Relaxed surfaces of Os2Ga5Al (Cmm2)

Miller indices refer to the conventional cell with roughly a = 9.2 Å, b = 9.2 Å, c = 6.7 Å. A slab's termination, or an adsorbate's site, needn't be the most stable one. Unless it was free, the lattice is the bulk crystal's, which may come from another functional.

A (201) slab (6 Al, 30 Ga and 12 Os atoms), relaxed in r2SCAN with the first 19 atoms held:
48
Lattice="9.1831 0 0 4.5916 8.1747 0 0 0 25.598" pbc="T T F"
Ga 9.183 2.282 10.82
Ga 6.887 4.092 10.984
Ga 11.479 4.092 10.984
Al 4.592 5.878 11.137
Ga 3.169 1.308 11.867
Ga 6.014 1.308 11.867
Os 9.183 7.34 12.205
Al 9.183 4.898 12.586
Os 7.709 2.81 12.883
Os 10.657 2.81 12.883
Ga 6.887 6.873 12.866
Ga 11.479 6.873 12.866
Ga 9.183 0.699 13.16
Os 4.592 6.432 13.546
Ga 3.179 4.291 13.884
Ga 6.004 4.291 13.884
Ga 9.183 7.889 14.614
Ga 2.296 1.524 14.778
Ga 6.887 1.524 14.778
Ga 6.994 6.773 7.398
Ga 11.372 6.773 7.398
Al 9.183 7.963 7.5
Ga 7.66 3.779 8.25
Ga 10.706 3.779 8.25
Os 9.183 1.897 8.467
Al 4.592 7.524 8.558
Ga 2.294 1.171 8.866
Ga 6.889 1.171 8.866
Os 3.211 5.35 9.114
Os 5.972 5.35 9.114
Ga 4.592 3.211 9.201
Os 4.592 0.792 9.732
Ga 7.736 6.829 10.119
Ga 10.63 6.829 10.119
Al 9.183 3.335 14.933
Ga 6.078 6.983 15.692
Ga 12.288 6.983 15.692
Os 4.592 4.875 16.059
Os 3.313 0.298 16.601
Os 5.87 0.298 16.601
Al 4.592 2.496 16.647
Ga 6.857 4.385 16.864
Ga 11.509 4.385 16.864
Os 9.183 3.687 17.285
Ga 9.183 6.201 17.256
Ga 1.458 1.641 17.506
Ga 7.725 1.641 17.506
Ga 4.592 6.579 18.146

A (110) slab (8 Al, 40 Ga and 16 Os atoms), relaxed in r2SCAN:
64
Lattice="6.7704 0 0 0 12.9722 0 0 0 27.3521" pbc="T T F"
Ga 5.271 0.23 7.51
Ga 5.324 6.703 7.486
Ga 5.043 3.964 8.136
Ga 5.05 10.441 8.14
Ga 1.678 4.006 8.238
Ga 1.684 10.488 8.229
Os 6.681 2.202 8.293
Os 6.69 8.687 8.294
Ga 1.814 0.778 8.939
Ga 1.823 7.27 8.948
Os 3.461 5.424 9.311
Os 3.47 11.918 9.298
Al 4.987 1.168 9.735
Al 4.971 7.646 9.709
Ga 0.055 3.231 10.436
Ga 0.057 9.707 10.439
Ga 3.265 3.257 10.487
Ga 3.265 9.748 10.483
Al 4.931 5.455 11.396
Ga 1.755 5.586 11.375
Al 4.93 11.936 11.394
Ga 1.754 12.073 11.372
Os 3.37 1.046 11.514
Os 3.371 7.537 11.51
Os 6.753 4.305 12.611
Os 6.754 10.79 12.609
Ga 1.552 2.234 12.687
Ga 5.161 2.257 12.704
Ga 1.554 8.721 12.688
Ga 5.162 8.745 12.7
Ga 3.404 0.003 13.677
Ga 6.756 0.006 13.677
Ga 3.404 6.498 13.675
Ga 6.756 6.494 13.675
Ga 5.161 4.244 14.648
Os 6.753 2.196 14.742
Ga 1.552 4.267 14.665
Os 6.754 8.683 14.743
Ga 5.162 10.728 14.652
Ga 1.554 10.752 14.664
Os 3.37 5.454 15.838
Os 3.371 11.936 15.842
Ga 1.755 0.915 15.977
Al 4.931 1.046 15.957
Ga 1.754 7.4 15.98
Al 4.93 7.537 15.958
Ga 3.265 3.244 16.865
Ga 0.055 3.27 16.916
Ga 3.265 9.725 16.869
Ga 0.057 9.766 16.914
Al 4.987 5.333 17.617
Al 4.971 11.826 17.643
Os 3.461 1.077 18.041
Os 3.47 7.555 18.054
Ga 1.814 5.723 18.413
Ga 1.823 12.203 18.404
Ga 1.678 2.495 19.114
Os 6.681 4.299 19.059
Ga 1.684 8.985 19.123
Os 6.69 10.786 19.058
Ga 5.043 2.537 19.216
Ga 5.05 9.032 19.212
Ga 5.271 6.271 19.843
Ga 5.324 12.77 19.866

A (110) slab (8 Al, 40 Ga and 16 Os atoms), relaxed in r2SCAN:
64
Lattice="6.7704 0 0 0 12.9722 0 0 0 27.3521" pbc="T T F"
Ga 5.613 6.684 7.328
Ga 5.221 0.258 7.515
Ga 5.025 4.029 8.122
Ga 5.072 10.456 8.139
Ga 1.709 10.492 8.212
Os 6.651 2.217 8.286
Ga 1.673 3.997 8.263
Os 6.721 8.71 8.289
Ga 1.798 0.789 8.917
Ga 1.842 7.334 9.077
Os 3.479 11.937 9.282
Os 3.41 5.392 9.371
Al 4.906 7.592 9.57
Al 4.976 1.189 9.747
Ga 0.015 3.255 10.43
Ga 0.029 9.687 10.445
Ga 3.254 3.243 10.519
Ga 3.293 9.761 10.473
Al 4.93 5.477 11.405
Ga 1.749 5.573 11.393
Al 4.93 11.942 11.397
Ga 1.746 12.069 11.368
Os 3.362 1.033 11.527
Os 3.371 7.549 11.484
Os 6.74 4.308 12.616
Os 6.749 10.786 12.608
Ga 1.536 2.229 12.685
Ga 5.148 2.249 12.714
Ga 1.558 8.728 12.685
Ga 5.16 8.744 12.688
Ga 6.747 0.002 13.678
Ga 3.386 6.526 13.666
Ga 6.747 6.498 13.674
Ga 3.386 12.947 13.686
Ga 5.148 4.252 14.638
Os 6.74 2.193 14.736
Ga 1.536 4.272 14.667
Os 6.749 8.687 14.744
Ga 1.558 10.745 14.667
Ga 5.16 10.729 14.665
Os 3.362 5.468 15.825
Al 4.93 1.023 15.947
Os 3.371 11.924 15.868
Ga 1.749 0.928 15.959
Ga 1.746 7.404 15.984
Al 4.93 7.531 15.956
Ga 3.254 3.258 16.834
Ga 0.015 3.246 16.922
Ga 3.293 9.712 16.879
Ga 0.029 9.786 16.907
Al 4.976 5.312 17.605
Al 4.906 11.881 17.783
Os 3.41 1.108 17.981
Os 3.479 7.536 18.07
Ga 1.842 12.139 18.275
Ga 1.798 5.712 18.435
Ga 1.673 2.503 19.09
Os 6.651 4.284 19.066
Ga 1.709 8.981 19.14
Os 6.721 10.763 19.063
Ga 5.025 2.472 19.23
Ga 5.072 9.017 19.214
Ga 5.221 6.243 19.838
Ga 5.613 12.789 20.024

A (201) slab (12 Al, 60 Ga and 24 Os atoms), relaxed in r2SCAN with the first 38 atoms held:
96
Lattice="9.3759 0 0 0.3817 16.0132 0 0 0 25.7626" pbc="T T F"
Ga 1.99 1.118 10.984
Ga 6.868 9.124 10.984
Ga 4.692 0.002 11.149
Ga 2.443 4.005 11.149
Ga 0.195 8.009 11.149
Ga 7.322 12.012 11.149
Al 2.876 6.882 11.302
Al 7.755 14.888 11.302
Ga 8.965 3.404 12.031
Ga 7.571 5.884 12.031
Ga 4.468 11.41 12.031
Ga 3.074 13.891 12.031
Os 6.399 3.594 12.369
Os 1.902 11.601 12.369
Al 4.27 2.399 12.75
Al 9.149 10.405 12.75
Os 3.172 0.091 13.047
Ga 7.117 1.364 13.031
Os 1.728 2.662 13.047
Ga 4.868 5.367 13.031
Os 8.051 8.097 13.047
Ga 2.619 9.371 13.031
Os 6.607 10.668 13.047
Ga 0.371 13.374 13.031
Ga 0.609 0.342 13.324
Ga 5.488 8.349 13.324
Os 3.36 7.153 13.71
Os 8.239 15.16 13.71
Ga 2.184 4.873 14.049
Ga 0.801 7.336 14.049
Ga 7.063 12.88 14.049
Ga 5.68 15.342 14.049
Ga 6.879 3.864 14.778
Ga 2.381 11.87 14.778
Ga 0.205 2.748 14.943
Ga 7.332 6.751 14.943
Ga 5.084 10.755 14.943
Ga 2.835 14.758 14.943
Ga 7.518 14.751 7.037
Ga 7.042 1.261 7.314
Ga 9.629 13.364 7.313
Ga 4.848 5.135 7.59
Ga 2.424 9.482 7.593
Al 6.943 3.746 7.676
Al 2.33 11.997 7.675
Ga 4.036 0.553 8.424
Ga 2.542 3.176 8.427
Ga 8.933 8.535 8.423
Ga 7.469 11.172 8.425
Os 1.637 0.932 8.639
Os 6.544 8.927 8.62
Al 4.318 7.687 8.69
Ga 9.236 2.582 8.988
Ga 7.027 6.57 9.022
Ga 4.797 10.594 9.015
Ga 2.534 14.568 8.981
Al 9.239 15.723 9.026
Os 3.08 5.426 9.273
Os 1.752 7.819 9.276
Os 8.038 13.383 9.268
Os 6.605 15.905 9.265
Ga 0.54 5.575 9.376
Ga 5.469 13.598 9.356
Os 7.806 4.39 9.889
Os 3.339 12.401 9.882
Ga 6.671 2.089 10.28
Ga 5.241 4.6 10.292
Ga 2.175 10.099 10.288
Ga 0.776 12.621 10.273
Al 2.905 1.644 15.101
Al 7.791 9.63 15.1
Ga 7.605 0.725 15.812
Ga 9.461 14.134 15.816
Ga 4.507 6.14 15.997
Ga 3.097 8.662 15.99
Os 1.926 6.344 16.113
Os 6.888 14.406 16.242
Os 8.006 3.024 16.765
Al 9.294 5.224 16.835
Os 6.769 5.253 16.776
Os 3.525 11.063 16.775
Al 4.816 13.233 16.822
Os 2.267 13.279 16.766
Ga 4.955 0.133 17.028
Ga 7.597 12.187 17.021
Ga 2.678 4.223 17.069
Ga 0.531 8.104 17.074
Ga 5.38 3.073 17.424
Ga 0.946 11.001 17.435
Os 3.212 1.816 17.458
Os 8.114 9.812 17.457
Ga 7.105 7.525 17.629
Ga 5.631 10.146 17.629
Ga 0.714 2.073 17.66
Ga 2.515 15.559 17.659
Ga 8.408 15.281 18.207

A (021) slab (6 Al, 30 Ga and 12 Os atoms), relaxed in r2SCAN with the first 19 atoms held:
48
Lattice="9.1623 0 0 -4.5812 8.1805 0 0 0 25.6315" pbc="T T F"
Ga 4.581 5.08 10.841
Ga -2.291 6.874 10.99
Ga 2.291 6.874 10.99
Ga 4.581 0.509 11.166
Al -1.416 4.101 11.884
Al 1.416 4.101 11.884
Os 0 1.981 12.227
Ga 4.581 7.709 12.612
Ga 2.291 1.517 12.905
Ga 6.872 1.517 12.905
Os -3.1 5.598 12.899
Os 3.1 5.598 12.899
Ga 4.581 3.495 13.179
Os 4.581 1.058 13.587
Ga -1.413 7.093 13.912
Ga 1.413 7.093 13.912
Ga 0 2.503 14.641
Ga -2.291 4.297 14.79
Ga 2.291 4.297 14.79
Ga 2.174 1.367 7.41
Ga 6.988 1.367 7.41
Ga 0 2.523 7.497
Al -3.084 6.613 8.279
Al 3.084 6.613 8.279
Ga 4.581 2.163 8.51
Os 4.581 4.722 8.478
Ga 2.275 4.034 8.882
Ga 6.887 4.034 8.882
Os -1.387 8.153 9.137
Os 1.387 8.153 9.137
Ga 0 6.015 9.176
Os 0 3.596 9.753
Ga 1.46 1.482 10.147
Ga 7.702 1.482 10.147
Ga 4.581 6.132 14.972
Al 3.1 1.575 15.703
Al 6.062 1.575 15.703
Os 0 7.694 16.115
Os -1.29 3.064 16.618
Os 1.29 3.064 16.618
Ga 0 5.294 16.732
Ga -2.27 7.194 16.923
Ga 2.27 7.194 16.923
Ga 0 0.82 17.271
Os 4.581 6.463 17.336
Ga 3.14 4.401 17.523
Ga 6.023 4.401 17.523
Ga 4.581 1.243 18.136

A (001) slab (8 Al, 40 Ga and 16 Os atoms), relaxed in r2SCAN with the first 32 atoms held:
64
Lattice="9.1623 0 0 0 9.1831 0 0 0 26.3299" pbc="T T F"
Ga 2.291 2.296 10.548
Ga 6.872 2.296 10.548
Ga 2.291 6.887 10.548
Ga 6.872 6.887 10.548
Os 3.1 0 10.564
Os 6.062 0 10.564
Os 1.481 4.592 10.564
Os 7.681 4.592 10.564
Ga 4.581 1.423 12.15
Ga 0 3.169 12.15
Ga 0 6.014 12.15
Ga 4.581 7.76 12.15
Ga 1.413 0 12.369
Ga 7.75 0 12.369
Ga 3.168 4.592 12.369
Ga 5.994 4.592 12.369
Os 0 1.474 13.963
Ga 2.291 2.296 13.96
Ga 6.872 2.296 13.96
Os 4.581 3.117 13.963
Os 4.581 6.066 13.963
Ga 2.291 6.887 13.96
Ga 6.872 6.887 13.96
Os 0 7.709 13.963
Al 1.416 0 15.526
Al 7.746 0 15.526
Al 3.165 4.592 15.526
Al 5.997 4.592 15.526
Ga 4.581 1.412 15.75
Ga 0 3.179 15.75
Ga 0 6.004 15.75
Ga 4.581 7.771 15.75
Ga 2.29 2.296 7.099
Ga 6.872 2.296 7.099
Ga 2.291 6.887 7.099
Ga 6.872 6.887 7.099
Os 0 1.259 7.293
Os 4.581 3.332 7.293
Os 4.581 5.851 7.293
Os 0 7.924 7.293
Al 1.474 0 8.797
Al 7.689 0 8.797
Al 3.107 4.592 8.797
Al 6.055 4.591 8.797
Ga 4.581 1.392 8.854
Ga 0 3.199 8.854
Ga 0 5.984 8.854
Ga 4.581 7.791 8.854
Os 6.103 0.184 17.354
Os 1.522 4.408 17.354
Os 7.641 4.775 17.354
Os 3.06 8.999 17.354
Ga 2.038 2.023 17.522
Ga 6.619 2.569 17.522
Ga 2.543 6.614 17.522
Ga 7.124 7.16 17.522
Ga 8.14 0.675 18.772
Ga 4.365 1.462 18.778
Ga 8.946 3.129 18.778
Ga 3.559 3.917 18.772
Ga 5.603 5.267 18.772
Ga 0.216 6.054 18.778
Ga 4.797 7.721 18.778
Ga 1.022 8.508 18.772

A (100) slab (12 Al, 60 Ga and 24 Os atoms), relaxed in r2SCAN:
96
Lattice="9.1831 0 0 0 13.5409 0 0 0 28.1235" pbc="T T F"
Ga 3.129 1.745 7.385
Ga 6.054 1.745 7.385
Os 1.308 3.382 7.379
Os 7.876 3.382 7.379
Ga 3.125 5.041 7.394
Ga 6.058 5.041 7.394
Al 0 1.622 8.537
Ga 0 5.186 8.504
Os 4.592 0.204 8.633
Os 4.592 6.594 8.636
Al 0 8.897 9.099
Ga 0 11.371 9.146
Ga 2.294 7.054 9.292
Ga 6.889 7.054 9.292
Ga 2.291 13.317 9.29
Ga 6.892 13.317 9.29
Ga 2.432 10.11 9.406
Ga 6.751 10.11 9.406
Ga 2.179 3.375 9.568
Ga 7.004 3.375 9.568
Os 0 6.847 10.275
Al 4.592 8.52 10.286
Ga 4.592 11.808 10.26
Os 0 13.465 10.272
Al 4.592 1.833 10.36
Ga 4.592 4.963 10.376
Ga 1.427 1.524 11.721
Ga 7.756 1.524 11.721
Ga 1.437 5.259 11.723
Ga 7.746 5.259 11.723
Os 3.09 3.379 11.782
Os 6.093 3.379 11.782
Ga 1.442 8.394 11.808
Ga 7.741 8.394 11.808
Os 3.16 10.151 11.789
Os 6.023 10.151 11.789
Ga 1.463 11.938 11.824
Ga 7.72 11.938 11.824
Al 4.592 1.832 13.183
Ga 4.592 4.951 13.189
Os 0 6.823 13.237
Al 4.592 8.537 13.168
Ga 4.592 11.801 13.161
Os 0 13.511 13.237
Ga 2.295 0.03 14.066
Ga 6.888 0.03 14.066
Ga 2.252 3.375 14.055
Ga 6.931 3.375 14.055
Ga 2.297 6.8 14.057
Ga 6.887 6.8 14.057
Ga 2.339 10.146 14.069
Ga 6.844 10.146 14.069
Os 4.592 0.052 14.886
Os 4.592 6.74 14.886
Al 0 8.602 14.941
Ga 0 11.721 14.934
Al 0 1.766 14.956
Ga 0 5.03 14.962
Ga 3.15 1.624 16.316
Ga 6.034 1.624 16.316
Os 1.431 3.381 16.334
Os 7.752 3.381 16.334
Ga 3.129 5.167 16.3
Ga 6.054 5.167 16.3
Os 1.501 10.15 16.342
Os 7.682 10.15 16.342
Ga 3.164 8.295 16.402
Ga 6.019 8.295 16.402
Ga 3.154 12.03 16.4
Ga 6.029 12.03 16.4
Ga 0 11.733 17.748
Os 4.592 0.076 17.848
Al 0 1.75 17.837
Al 0 8.603 17.763
Ga 0 5.037 17.864
Os 4.592 6.695 17.851
Ga 2.413 10.145 18.555
Ga 6.77 10.145 18.555
Ga 2.16 3.34 18.717
Ga 7.023 3.34 18.717
Ga 2.298 0.283 18.831
Ga 6.886 0.283 18.831
Ga 2.301 6.547 18.834
Ga 6.882 6.547 18.834
Al 4.592 2.126 19.025
Ga 4.592 4.6 18.978
Os 0 6.974 19.49
Os 0 13.365 19.488
Al 4.592 8.392 19.586
Ga 4.592 11.956 19.62
Ga 1.462 8.515 20.739
Ga 7.721 8.515 20.739
Os 3.284 10.152 20.744
Os 5.899 10.152 20.744
Ga 1.467 11.812 20.729
Ga 7.716 11.812 20.729

A (010) slab (12 Al, 60 Ga and 24 Os atoms), relaxed in r2SCAN:
96
Lattice="6.7704 0 0 0 18.3246 0 0 0 28.1547" pbc="T T F"
Os 6.62 5.866 7.403
Ga 1.543 7.7 7.373
Al 4.95 7.751 7.383
Ga 1.5 1.289 7.505
Al 4.965 1.256 7.52
Os 6.614 3.143 7.473
Ga 4.842 4.535 8.51
Ga 1.607 4.532 8.59
Os 3.232 9.042 8.611
Os 3.211 0.02 8.777
Ga 3.523 11.447 8.885
Ga 1.403 14.047 8.904
Ga 3.717 15.964 8.971
Ga 5.721 13.431 9.068
Ga 0.839 11.259 9.331
Ga 1.025 16.54 9.322
Ga 3.324 2.25 9.65
Ga 6.578 6.717 9.588
Ga 3.323 6.861 9.593
Ga 6.57 2.389 9.704
Os 3.55 13.703 10.081
Ga 5.097 9.335 10.233
Os 3.289 4.558 10.402
Ga 1.56 8.945 10.391
Ga 5.129 18.105 10.37
Ga 1.64 0.277 10.636
Al 5.001 15.184 11.634
Os 6.767 10.628 11.662
Ga 1.876 12.296 11.653
Al 4.942 12.271 11.654
Ga 1.846 15.184 11.719
Ga 1.708 5.961 11.845
Os 6.672 7.643 11.787
Os 0.037 16.871 11.797
Os 6.689 1.512 11.942
Ga 1.709 3.191 11.916
Al 4.87 3.167 11.913
Al 4.866 5.964 11.851
Ga 1.505 9.176 13.143
Ga 5.099 9.152 13.083
Os 3.391 13.763 13.11
Ga 5.152 0.004 13.271
Ga 1.545 18.29 13.347
Os 3.322 4.566 13.352
Ga 6.713 11.478 13.918
Ga 3.367 11.47 13.976
Ga 3.31 6.872 14.077
Ga 6.677 6.872 14.077
Ga 3.455 16.034 14.077
Ga 6.716 16.034 14.077
Ga 3.367 2.274 14.178
Ga 6.713 2.265 14.237
Os 3.322 9.178 14.803
Ga 1.545 13.778 14.808
Ga 5.152 13.739 14.884
Ga 1.505 4.567 15.012
Os 3.391 18.305 15.045
Ga 5.099 4.591 15.071
Ga 1.709 10.552 16.239
Al 4.87 10.577 16.242
Os 6.689 12.232 16.213
Ga 1.708 7.782 16.31
Al 4.866 7.779 16.304
Os 6.672 6.101 16.368
Os 0.037 15.197 16.358
Ga 1.846 16.884 16.435
Ga 1.876 1.447 16.502
Al 4.942 1.473 16.501
Os 6.767 3.115 16.493
Al 5.001 16.884 16.521
Ga 1.64 13.467 17.519
Ga 1.56 4.799 17.763
Os 3.289 9.186 17.753
Ga 5.129 13.964 17.785
Ga 5.097 4.409 17.922
Os 3.55 0.04 18.074
Ga 6.57 11.355 18.451
Ga 3.324 11.494 18.505
Ga 3.323 6.882 18.561
Ga 6.578 7.027 18.567
Ga 0.839 2.484 18.823
Ga 1.025 15.528 18.833
Ga 5.721 0.313 19.086
Ga 3.717 16.104 19.184
Ga 3.523 2.296 19.269
Ga 1.403 18.021 19.25
Os 3.211 13.723 19.378
Os 3.232 4.702 19.544
Ga 1.607 9.212 19.564
Ga 4.842 9.209 19.645
Ga 1.5 12.454 20.65
Al 4.965 12.487 20.634
Os 6.614 10.6 20.682
Ga 1.543 6.043 20.781
Al 4.95 5.992 20.772
Os 6.62 7.878 20.752
